Relaxed structures from a DFT study of Ag on Al's site in GaAlAs2 (P-4m2)

They can include metastable forms and reference structures, such as a clean host or a free molecule. Learned potentials proposed many of the starting structures, and made any amorphous part.

A periodic cell (AgAl11As24Ga12, charge +2), relaxed in HSE06:
48
Lattice="-4.0142 -8.0284 -5.6691 4.0142 -8.0284 5.6691 -8.0284 4.0142 5.6691" pbc="T T T"
Al -6.157 -6.019 -2.836
As -6.029 -8.038 -1.457
As -2.012 -12.053 -1.41
As -2.001 -8.128 -1.434
As -6.059 -3.99 -1.421
As -2.013 -3.951 -1.433
Ga -0.004 -12.037 0
Ga -4.033 -8.019 -0.045
Ga -8.049 -4.022 0.039
Ga -4.04 -4.05 -0.044
As -4.024 -10.037 1.399
As -0.046 -10.038 1.415
As -7.982 -6.052 1.413
As -4.011 -6.037 1.402
As -0.015 -6.033 1.41
As -3.925 -2.017 1.377
As 0.011 -2.014 1.377
As -0.145 -14.034 1.49
As -7.865 -2.007 1.482
Al -10.011 -6.074 2.742
Ag -10.026 -2.018 2.725
Al -6.018 -10.021 2.834
Al -2.045 -10.007 2.831
Al -5.997 -6.042 2.845
Al -2.016 -6.023 2.821
Al -5.879 -2.036 2.841
Al -1.961 -2.025 2.812
As -5.987 -4.037 4.248
As -2.011 -4.02 4.225
As -5.987 -0.008 4.234
As -6.017 -12.014 4.277
As -6.016 -8.046 4.282
As -2.024 -8.023 4.261
As 1.992 -8.003 4.279
Ga -8.01 -4.002 5.619
Ga -0.021 -4.006 5.644
Ga -8.002 -0.04 5.608
Ga -8.024 -12.029 5.674
Ga -4.021 -8.018 5.705
Ga -0.022 -8.019 5.667
Ga -3.991 -4.012 5.665
Ga -3.991 -0.028 5.657
As -4.019 -6.008 7.107
As -0.089 -6.004 7.079
As -4.006 -2.016 7.095
Al -6.046 -5.965 8.442
Al -2.043 -6.005 8.533
Al -6.023 -2.006 8.46

A periodic cell (AgAl11As24Ga12, charge +1, net moment 3 μB), relaxed in HSE06:
48
Lattice="-4.0142 -8.0284 -5.6691 4.0142 -8.0284 5.6691 -8.0284 4.0142 5.6691" pbc="T T T"
Al -6.034 -6.024 -2.812
Ag -1.997 -6.018 -2.804
As -2.014 -12.048 -1.416
As -2.014 -8.135 -1.352
As -6.024 -8.03 -1.422
As -6.02 -4.005 -1.421
As -2.011 -3.912 -1.347
Ga -4.039 -8.035 0.021
Ga -8.044 -4.044 -0.018
Ga -4.036 -4.009 0.022
As -7.952 -2.002 1.346
As -0.07 -14.052 1.355
As -4.021 -10.049 1.432
As -0.006 -10.048 1.438
As -8.021 -6.029 1.416
As -4.01 -6.022 1.423
As 0.001 -6.021 1.424
As -4.022 -1.991 1.435
As -0.007 -1.991 1.433
Al -6.031 -10.035 2.832
Al -2.018 -10.029 2.839
Al -10.028 -6.041 2.804
Al -6.018 -6.014 2.829
Al -2.004 -6.009 2.832
Al -2.01 -2.006 2.844
Al -6.02 -2.008 2.87
As -6.022 -12.048 4.228
As -6.021 -8.024 4.228
As -2.002 -8.02 4.236
As -2.008 -4.011 4.242
As 2 -8.019 4.254
As -6.022 -4.022 4.252
As -6.02 0.01 4.251
Ga -8.015 -7.996 5.644
Ga -4.019 -7.994 5.641
Ga -8.016 3.982 5.64
Ga -0.007 -8.027 5.671
Ga -8.016 -4.018 5.68
Ga -4.009 -4.011 5.666
Ga -0.007 -4.011 5.669
Ga -8.008 0.004 5.682
Ga -4.012 -0.008 5.668
As -4.006 -6.017 7.085
As 0.001 -6.021 7.082
As -4.016 -2.01 7.086
Al -6.013 -6.002 8.479
Al -2.003 -6.027 8.497
Al -6.017 -2.005 8.488

A periodic cell (AgAl11As24Ga12, net moment 2 μB), relaxed in HSE06:
48
Lattice="-4.0142 -8.0284 -5.6691 4.0142 -8.0284 5.6691 -8.0284 4.0142 5.6691" pbc="T T T"
Al -6.083 -6.021 -2.862
As -2.026 -12.042 -1.431
As -1.995 -8.093 -1.383
As -6.022 -8.021 -1.433
As -6.027 -4.014 -1.433
As -1.997 -3.957 -1.38
Ga -0.021 -16.035 0.008
Ga -0.029 -12.057 0.003
Ga -8.016 -8.03 -0.001
Ga -4.015 -8.029 -0.006
Ga -8.019 -4.005 0.016
Ga -4.017 -4.019 -0.011
As -0.104 -14.044 1.418
As -0.021 -10.052 1.424
As -4.029 -10.044 1.421
As -8.006 -6.025 1.422
As -4.014 -6.025 1.42
As 0 -6.023 1.414
As -7.905 -2.01 1.426
As -3.962 -1.999 1.412
As 0.017 -1.991 1.416
Al -2.024 -10.03 2.836
Al 1.986 -10.027 2.82
Al -10.019 -6.025 2.811
Al -6.011 -6.031 2.85
Al -2.003 -6.015 2.824
Ag -10.033 -2.008 2.78
Al -5.95 -2.011 2.834
Al -1.976 -2.001 2.833
Al -6.025 -10.031 2.852
As -2.013 -8.02 4.238
As 1.99 -8.021 4.246
As -6.007 -4.019 4.249
As -2.013 -4.011 4.236
As -6.005 0.002 4.247
As -6.028 -12.032 4.271
As -6.024 -8.035 4.273
Ga -4.006 -8.039 5.69
Ga -0.014 -8.022 5.669
Ga -8.021 -4.022 5.663
Ga -4.009 -4.014 5.674
Ga -0.016 -4.014 5.661
Ga -8.012 0.003 5.662
As -4.028 -6.019 7.098
As -0.061 -6.016 7.089
As -4.01 -2.007 7.095
Al -2.038 -6.011 8.523
Al -6.026 -2.005 8.486

A periodic cell (AgAl11As24Ga12, charge -1, net moment 1 μB), relaxed in HSE06:
48
Lattice="-4.0142 -8.0284 -5.6691 4.0142 -8.0284 5.6691 -8.0284 4.0142 5.6691" pbc="T T T"
Al -6.022 -6.029 -2.889
As -2.033 -12.023 -1.454
As -6.018 -8.01 -1.415
As -5.993 -4.036 -1.45
As -2.008 -8.046 -1.322
As -1.998 -3.985 -1.322
Ga -0.039 -12.083 -0.018
Ga -0.006 -8.057 0.03
Ga -8.03 -8.01 0.002
Ga -4.013 -8.042 0.031
Ga -7.984 -3.977 -0.018
Ga -4.009 -3.994 0.022
Ga 0.008 -3.983 0.03
As -0.061 -14.059 1.371
As -4.028 -10.059 1.444
As 0.003 -10.084 1.422
As -8.021 -5.994 1.42
As -4.023 -6.016 1.441
As 0.009 -6.017 1.421
As -7.961 -2.003 1.381
As -3.988 -1.979 1.444
As 0.017 -1.965 1.439
Al 2.002 -10.094 2.83
Al -1.997 -10.05 2.83
Al -10.023 -5.961 2.843
Al -1.997 -6.007 2.823
Ag -10.036 -2.004 2.819
Al -6.019 -1.994 2.806
Al -1.985 -1.985 2.847
Al -6.031 -10.047 2.852
Al -6.027 -6.02 2.851
As 1.997 -8.052 4.211
As -6.03 -8.034 4.248
As -1.99 -8.019 4.208
As -6.038 -4.001 4.246
As -2.019 -4.006 4.245
As -6.027 0.006 4.25
As -6.023 -12.054 4.255
Ga -3.985 -8.068 5.644
Ga 0.004 -8.029 5.655
Ga 3.986 -8.007 5.651
Ga -4.033 -4.018 5.671
Ga -0.01 -4.017 5.664
As -4.027 -6.045 7.073
As -0.035 -6.027 7.085
As -4.015 -2.004 7.09
Al -2.034 -6.021 8.501
Al -6.027 -2.005 8.492

A periodic cell (AgAl11As24Ga12, charge -2), relaxed in HSE06:
48
Lattice="-4.0142 -8.0284 -5.6691 4.0142 -8.0284 5.6691 -8.0284 4.0142 5.6691" pbc="T T T"
Al -6.006 -6.035 -2.896
Al -1.996 -9.999 -2.779
As -2.033 -12.046 -1.459
As -5.981 -4.048 -1.453
As -2.008 -8.07 -1.367
As -6.002 -8.011 -1.409
As -1.987 -3.975 -1.369
Ga -0.048 -12.092 -0.002
Ga -3.974 -8.06 0.02
Ga -0.04 -8.076 0.013
Ga -8.031 -8.003 -0.006
Ga -7.973 -3.98 -0.008
Ga -3.967 -3.97 -0.001
Ga -0.033 -3.951 0.026
As -0.049 -14.066 1.368
As 0.017 -10.083 1.431
As -8.027 -6.002 1.43
As -4.014 -6.009 1.413
As 0.011 -6.016 1.388
As -7.961 -2.002 1.37
As -4.041 -10.063 1.461
As -3.992 -1.981 1.461
As 0.039 -1.953 1.451
Al -1.992 -10.057 2.831
Al -6.014 -6.023 2.84
Al -1.989 -6.004 2.802
Al 1.989 -6.018 2.822
Ag -10.03 -2.01 2.816
Al -6.031 -1.986 2.807
Al -1.973 -1.979 2.842
Al -6.042 -10.052 2.868
Al 1.989 -10.075 2.884
As -1.988 -8.01 4.197
As 1.98 -8.027 4.198
As -6.043 -4.002 4.242
As -2.015 -4.006 4.24
As -6.026 -12.057 4.271
As -6.029 -8.029 4.257
As -6.047 0.007 4.258
Ga -3.976 -8.061 5.658
Ga -0.001 -8.031 5.663
Ga 3.964 -7.998 5.659
Ga -4.035 -4.026 5.668
Ga -0.004 -4.022 5.673
As -4.046 -6.038 7.091
As -0.041 -6.029 7.097
As -4.019 -2.001 7.082
Al -2.043 -6.018 8.51

A periodic cell (AgAl11As24Ga12, charge +2, net moment 2 μB), relaxed in HSE06:
48
Lattice="-4.0142 -8.0284 -5.6691 4.0142 -8.0284 5.6691 -8.0284 4.0142 5.6691" pbc="T T T"
Al -6.036 -6.023 -2.818
Ag -1.996 -6.016 -2.798
As -2.012 -12.039 -1.409
As -6.024 -8.027 -1.422
As -6.023 -4.004 -1.417
As -2.014 -8.119 -1.333
As -2.018 -3.925 -1.322
Ga -4.048 -8.029 0.02
Ga -8.047 -4.05 -0.029
Ga -4.049 -4.011 0.027
As -0.062 -14.048 1.364
As -4.017 -10.053 1.432
As -0.011 -10.052 1.44
As -8.016 -6.029 1.413
As -4.015 -6.022 1.435
As -0.002 -6.022 1.439
As -7.967 -2.006 1.357
As -4.023 -1.985 1.442
As -0.015 -1.985 1.432
Al -6.03 -10.031 2.822
Al -2.02 -10.026 2.837
Al -10.026 -6.026 2.782
Al -6.022 -6.014 2.832
Al -2.009 -6.009 2.836
Al -2.013 -2.009 2.845
Al -6.025 -2.012 2.869
As -6.017 -12.046 4.222
As -6.017 -8.028 4.229
As -2.006 -8.024 4.242
As -2.01 -4.013 4.247
As 2.001 -8.028 4.265
As -6.02 -4.023 4.258
As -6.017 0.012 4.252
Ga -8.007 -7.988 5.631
Ga -4.023 -7.993 5.635
Ga -0.011 -8.03 5.664
Ga -8.005 -4.012 5.681
Ga -4.008 -4.01 5.662
Ga -0.009 -4.008 5.661
Ga -7.997 -0.005 5.679
Ga -4.011 -0.012 5.661
As -4 -6.019 7.086
As 0.005 -6.02 7.079
As -4.015 -2.011 7.087
Al -6.008 -6.016 8.46
Al -1.998 -6.029 8.49
Al -6.011 -2.004 8.48
Ga -3.99 -4.049 11.295

A periodic cell (AgAl11As24Ga12, charge +1, net moment 1 μB), relaxed in HSE06:
48
Lattice="-4.0142 -8.0284 -5.6691 4.0142 -8.0284 5.6691 -8.0284 4.0142 5.6691" pbc="T T T"
Al -6.082 -6.023 -2.877
As -2.033 -12.025 -1.437
As -6.021 -8.015 -1.438
As -6.032 -4.016 -1.432
As -1.973 -8.075 -1.345
As -1.99 -3.97 -1.341
Ga -0.036 -12.06 -0.025
Ga -8.012 -8.035 -0.004
Ga -4.026 -8.02 -0.005
Ga -8.031 -4.016 0.005
Ga -4.036 -4.028 -0.002
As -0.09 -14.033 1.42
As -0.028 -10.074 1.422
As -4.025 -10.043 1.421
As -8.001 -6.025 1.421
As -4.02 -6.026 1.431
As 0.002 -6.024 1.434
As -7.913 -2.008 1.432
As -3.962 -1.996 1.416
As 0.012 -1.967 1.412
Al -6.025 -10.029 2.842
Al -2.026 -10.028 2.834
Al -10.016 -5.999 2.787
Al -2.01 -6.013 2.831
Ag -10.044 -2.008 2.791
Al -5.952 -2.016 2.841
Al -1.975 -2.004 2.836
Al -6.015 -6.029 2.856
As -2.017 -8.024 4.242
As 1.987 -8.042 4.245
As -2.014 -4.011 4.239
As -6.025 -12.033 4.263
As -6.03 -8.04 4.268
As -6.004 -4.019 4.257
As -6.003 0.004 4.251
Ga -4.019 -8.031 5.675
Ga -0.016 -8.024 5.661
Ga 3.998 -7.998 5.651
Ga -7.993 -4.021 5.686
Ga -4.006 -4.011 5.672
Ga -0.017 -4.009 5.657
Ga -7.992 -0.002 5.677
As -4.023 -6.023 7.095
As -0.062 -6.014 7.084
As -4.01 -2.008 7.096
Al -6.037 -6.041 8.459
Al -2.036 -6.015 8.516
Al -6.018 -2.005 8.483

A periodic cell (AgAl11As24Ga12, charge +2), relaxed in DD-RSH-CAM:
48
Lattice="-4.0142 -8.0284 -5.6691 4.0142 -8.0284 5.6691 -8.0284 4.0142 5.6691" pbc="T T T"
Al -6.165 -6.019 -2.837
As -6.027 -8.038 -1.463
As -2.01 -12.055 -1.416
As -2.002 -8.141 -1.438
As -6.063 -3.99 -1.429
As -2.014 -3.939 -1.435
Ga -0.004 -12.039 0.001
Ga -4.033 -8.021 -0.044
Ga -8.048 -4.023 0.04
Ga -4.042 -4.049 -0.046
As -4.025 -10.039 1.408
As -0.046 -10.037 1.42
As -7.979 -6.055 1.42
As -4.013 -6.036 1.406
As -0.015 -6.036 1.418
As -3.919 -2.019 1.383
As 0.014 -2.013 1.378
As -0.155 -14.034 1.494
As -7.854 -2.006 1.481
Al -10.011 -6.079 2.741
Ag -10.023 -2.018 2.728
Al -6.02 -10.021 2.835
Al -2.045 -10.005 2.831
Al -5.995 -6.042 2.847
Al -2.017 -6.024 2.82
Al -5.874 -2.037 2.841
Al -1.955 -2.025 2.812
As -5.985 -4.037 4.245
As -2.012 -4.02 4.218
As -5.988 -0.009 4.229
As -6.015 -12.013 4.273
As -6.017 -8.045 4.276
As -2.023 -8.021 4.256
As 1.991 -7.999 4.274
Ga -8.011 -4.002 5.618
Ga -0.021 -4.004 5.641
Ga -8.003 -0.042 5.608
Ga -8.024 -12.025 5.673
Ga -4.021 -8.017 5.704
Ga -0.022 -8.021 5.668
Ga -3.989 -4.014 5.667
Ga -3.99 -0.028 5.655
As -4.02 -6.01 7.115
As -0.095 -6.001 7.081
As -4.006 -2.015 7.099
Al -6.049 -5.961 8.444
Al -2.045 -6.005 8.536
Al -6.022 -2.005 8.459

A periodic cell (AgAl11As24Ga12, charge +1, net moment 3 μB), relaxed in DD-RSH-CAM:
48
Lattice="-4.0142 -8.0284 -5.6691 4.0142 -8.0284 5.6691 -8.0284 4.0142 5.6691" pbc="T T T"
Al -6.04 -6.024 -2.812
Ag -1.997 -6.019 -2.804
As -2.013 -12.05 -1.421
As -2.014 -8.145 -1.354
As -6.022 -8.029 -1.426
As -6.022 -4.005 -1.428
As -2.01 -3.902 -1.348
Ga -4.039 -8.038 0.022
Ga -8.043 -4.047 -0.017
Ga -4.037 -4.006 0.021
As -7.943 -2.001 1.345
As -0.082 -14.053 1.357
As -4.022 -10.051 1.441
As -0.005 -10.047 1.443
As -8.02 -6.031 1.423
As -4.011 -6.02 1.425
As 0.001 -6.023 1.431
As -4.02 -1.992 1.444
As -0.006 -1.989 1.437
Al -6.033 -10.036 2.833
Al -2.016 -10.029 2.839
Al -10.029 -6.045 2.804
Al -6.016 -6.014 2.829
Al -2.005 -6.01 2.831
Al -2.007 -2.005 2.845
Al -6.02 -2.008 2.872
As -6.02 -12.048 4.223
As -6.022 -8.024 4.222
As -2 -8.02 4.231
As 1.997 -8.015 4.248
As -6.02 -4.022 4.248
As -2.009 -4.011 4.236
As -6.022 0.011 4.246
Ga -8.015 -7.996 5.645
Ga -4.019 -7.993 5.639
Ga -8.016 3.982 5.638
Ga -0.007 -8.03 5.672
Ga -8.015 -4.018 5.68
Ga -4.008 -4.013 5.667
Ga -0.008 -4.009 5.667
Ga -8.007 0.003 5.684
Ga -4.013 -0.007 5.665
As -4.006 -6.019 7.093
As -0.002 -6.02 7.083
As -4.015 -2.009 7.088
Al -6.013 -5.998 8.481
Al -2.003 -6.027 8.498
Al -6.015 -2.004 8.487

A periodic cell (AgAl11As24Ga12, net moment 2 μB), relaxed in DD-RSH-CAM:
48
Lattice="-4.0142 -8.0284 -5.6691 4.0142 -8.0284 5.6691 -8.0284 4.0142 5.6691" pbc="T T T"
Al -6.093 -6.025 -2.868
As -2.024 -12.037 -1.442
As -1.994 -8.111 -1.374
As -6.021 -8.02 -1.442
As -6.03 -4.019 -1.447
As -1.996 -3.942 -1.372
Ga -0.024 -16.027 -0.002
Ga -0.033 -12.067 0.001
Ga -8.016 -8.03 -0.001
Ga -4.024 -8.029 -0.001
Ga -8.016 -4.004 0.018
Ga -4.028 -4.016 -0.01
As -0.116 -14.048 1.423
As -0.022 -10.06 1.422
As -4.03 -10.044 1.434
As -8 -6.027 1.428
As -4.016 -6.02 1.422
As 0.001 -6.021 1.423
As -7.894 -2.005 1.426
As -3.953 -2.002 1.423
As 0.023 -1.977 1.414
Al -2.021 -10.029 2.836
Al 1.984 -10.029 2.812
Al -10.017 -6.025 2.803
Al -2.005 -6.013 2.825
Ag -10.036 -2.009 2.777
Al -5.945 -2.01 2.834
Al -1.964 -2.002 2.833
Al -6.03 -10.034 2.854
Al -6.008 -6.031 2.855
As -2.009 -8.018 4.23
As 1.986 -8.025 4.233
As -6.005 -4.016 4.244
As -2.013 -4.01 4.231
As -6.008 0 4.242
As -6.022 -12.033 4.269
As -6.029 -8.037 4.266
Ga -4.007 -8.037 5.684
Ga -0.012 -8.025 5.669
Ga -8.012 -4.02 5.673
Ga -4.008 -4.019 5.677
Ga -0.013 -4.011 5.663
Ga -8.007 0.008 5.671
As -4.029 -6.026 7.105
As -0.074 -6.015 7.091
As -4.011 -2.007 7.097
Al -2.043 -6.01 8.528
Al -6.023 -2.004 8.489

A periodic cell (AgAl11As24Ga12, charge -1, net moment 1 μB), relaxed in DD-RSH-CAM:
48
Lattice="-4.0142 -8.0284 -5.6691 4.0142 -8.0284 5.6691 -8.0284 4.0142 5.6691" pbc="T T T"
Al -6.027 -6.036 -2.899
As -2.033 -12.018 -1.466
As -5.996 -4.048 -1.466
As -6.011 -8.008 -1.419
As -2.007 -8.052 -1.314
As -1.999 -3.975 -1.308
Ga -0.043 -12.089 -0.023
Ga 0.004 -8.054 0.031
Ga -8.033 -8.008 -0.007
Ga -4.015 -8.048 0.042
Ga -7.978 -3.982 -0.016
Ga -4.022 -3.987 0.026
Ga 0.015 -3.98 0.036
As -0.067 -14.061 1.374
As 0.004 -10.087 1.418
As -8.021 -6 1.428
As -4.026 -6.011 1.44
As 0.017 -6.017 1.427
As -7.958 -2.001 1.378
As 0.025 -1.951 1.438
As -4.034 -10.066 1.464
As -3.98 -1.98 1.463
Al -1.993 -10.051 2.83
Al 1.995 -10.101 2.828
Al -10.023 -5.954 2.844
Al -1.997 -6.002 2.816
Ag -10.038 -2.002 2.822
Al -6.022 -1.993 2.801
Al -1.972 -1.985 2.849
Al -6.041 -10.049 2.86
Al -6.026 -6.023 2.854
As 1.988 -8.06 4.201
As -6.027 -8.035 4.25
As -1.986 -8.013 4.192
As -6.033 -3.999 4.235
As -2.019 -4.006 4.239
As -6.033 0.005 4.239
As -6.015 -12.056 4.255
Ga -3.976 -8.063 5.644
Ga 3.984 -7.998 5.641
Ga -0.002 -8.035 5.657
Ga -4.033 -4.022 5.671
Ga -0.007 -4.015 5.666
As -4.032 -6.047 7.084
As -0.044 -6.028 7.088
As -4.017 -1.999 7.087
Al -2.037 -6.019 8.502
Al -6.021 -2.007 8.499

A periodic cell (AgAl11As24Ga12, charge -2), relaxed in DD-RSH-CAM:
48
Lattice="-4.0142 -8.0284 -5.6691 4.0142 -8.0284 5.6691 -8.0284 4.0142 5.6691" pbc="T T T"
Al -6.014 -6.036 -2.898
Al -1.996 -10.003 -2.778
As -2.032 -12.049 -1.464
As -5.983 -4.05 -1.46
As -2.008 -8.079 -1.366
As -6 -8.01 -1.413
As -1.985 -3.967 -1.369
Ga -0.049 -12.092 -0.003
Ga -3.975 -8.064 0.023
Ga -0.038 -8.076 0.013
Ga -8.032 -8.001 -0.009
Ga -7.971 -3.984 -0.007
Ga -3.97 -3.966 -0.002
Ga -0.031 -3.95 0.03
As -0.06 -14.069 1.369
As 0.018 -10.082 1.434
As -8.027 -6.005 1.438
As -4.015 -6.006 1.414
As 0.011 -6.018 1.394
As -7.951 -2 1.367
As -4.042 -10.066 1.471
As -3.988 -1.983 1.471
As 0.042 -1.951 1.455
Al -1.99 -10.056 2.831
Al -6.012 -6.021 2.841
Al -1.991 -6.003 2.8
Al 1.991 -6.018 2.819
Ag -10.03 -2.011 2.815
Al -6.027 -1.986 2.808
Al -1.968 -1.978 2.844
Al -6.045 -10.053 2.87
Al 1.987 -10.072 2.885
As -1.985 -8.009 4.191
As 1.977 -8.025 4.192
As -6.04 -4.002 4.237
As -2.017 -4.006 4.235
As -6.024 -12.059 4.268
As -6.031 -8.028 4.252
As -6.049 0.007 4.252
Ga -3.975 -8.057 5.654
Ga 0 -8.034 5.665
Ga 3.962 -7.999 5.655
Ga -4.034 -4.028 5.67
Ga -0.004 -4.019 5.671
As -4.048 -6.039 7.099
As -0.046 -6.027 7.099
As -4.018 -1.999 7.083
Al -2.044 -6.018 8.511

A periodic cell (AgAl11As24Ga12, charge +2, net moment 2 μB), relaxed in DD-RSH-CAM:
48
Lattice="-4.0142 -8.0284 -5.6691 4.0142 -8.0284 5.6691 -8.0284 4.0142 5.6691" pbc="T T T"
Al -6.04 -6.024 -2.819
Ag -1.997 -6.016 -2.796
As -2.011 -12.04 -1.414
As -6.022 -8.026 -1.427
As -6.024 -4.004 -1.425
As -2.014 -8.132 -1.335
As -2.017 -3.913 -1.323
Ga -4.048 -8.032 0.021
Ga -8.046 -4.052 -0.029
Ga -4.05 -4.008 0.026
As -0.072 -14.048 1.366
As -4.018 -10.055 1.441
As -0.01 -10.051 1.446
As -8.015 -6.032 1.421
As -4.015 -6.021 1.438
As -0.001 -6.024 1.447
As -7.958 -2.006 1.358
As -0.014 -1.983 1.436
As -4.021 -1.985 1.452
Al -6.032 -10.031 2.823
Al -2.019 -10.026 2.838
Al -10.027 -6.03 2.781
Al -6.021 -6.013 2.832
Al -2.01 -6.01 2.835
Al -2.009 -2.009 2.846
Al -6.024 -2.012 2.87
As -6.015 -12.047 4.216
As -6.019 -8.028 4.223
As -2.004 -8.023 4.237
As -2.012 -4.013 4.24
As -6.019 0.012 4.247
As 1.999 -8.025 4.259
As -6.018 -4.024 4.254
Ga -8.008 -7.988 5.631
Ga -4.023 -7.992 5.634
Ga -0.01 -8.032 5.665
Ga -8.004 -4.012 5.681
Ga -4.008 -4.012 5.663
Ga -0.01 -4.007 5.658
Ga -7.997 -0.005 5.681
Ga -4.011 -0.011 5.659
As -4 -6.021 7.093
As 0.002 -6.019 7.081
As -4.015 -2.009 7.09
Al -6.009 -6.012 8.461
Al -1.998 -6.029 8.49
Al -6.009 -2.004 8.479
Ga -3.99 -4.047 11.293

A periodic cell (AgAl11As24Ga12, charge +1, net moment 1 μB), relaxed in DD-RSH-CAM:
48
Lattice="-4.0142 -8.0284 -5.6691 4.0142 -8.0284 5.6691 -8.0284 4.0142 5.6691" pbc="T T T"
Al -6.09 -6.024 -2.879
As -2.031 -12.027 -1.443
As -6.019 -8.014 -1.443
As -6.034 -4.017 -1.441
As -1.976 -8.091 -1.348
As -1.993 -3.955 -1.342
Ga -0.017 -16.023 -0.019
Ga -0.037 -12.063 -0.024
Ga -8.012 -8.034 -0.007
Ga -4.027 -8.022 -0.003
Ga -8.028 -4.017 0.005
Ga -4.04 -4.025 -0.004
As -0.098 -14.034 1.429
As -0.029 -10.073 1.425
As -4.026 -10.046 1.43
As -7.999 -6.028 1.428
As -4.022 -6.024 1.435
As 0.002 -6.026 1.442
As -7.903 -2.007 1.433
As -3.956 -1.997 1.425
As 0.013 -1.965 1.414
Al -6.027 -10.029 2.843
Al -2.025 -10.027 2.834
Al -10.016 -6.004 2.785
Al -2.012 -6.013 2.83
Ag -10.038 -2.008 2.797
Al -5.947 -2.017 2.841
Al -1.969 -2.003 2.837
Al -6.014 -6.028 2.858
As -2.015 -8.023 4.236
As 1.986 -8.038 4.24
As -2.016 -4.011 4.233
As -6.005 0.003 4.245
As -6.023 -12.033 4.259
As -6.032 -8.039 4.263
As -6.001 -4.019 4.253
Ga -4.018 -8.031 5.673
Ga -0.016 -8.026 5.661
Ga -7.993 -4.02 5.684
Ga -4.004 -4.013 5.674
Ga -0.017 -4.007 5.654
Ga -7.992 -0.003 5.677
As -4.025 -6.025 7.102
As -0.069 -6.013 7.086
As -4.009 -2.006 7.099
Al -6.04 -6.036 8.459
Al -2.038 -6.015 8.517
Al -6.017 -2.005 8.482
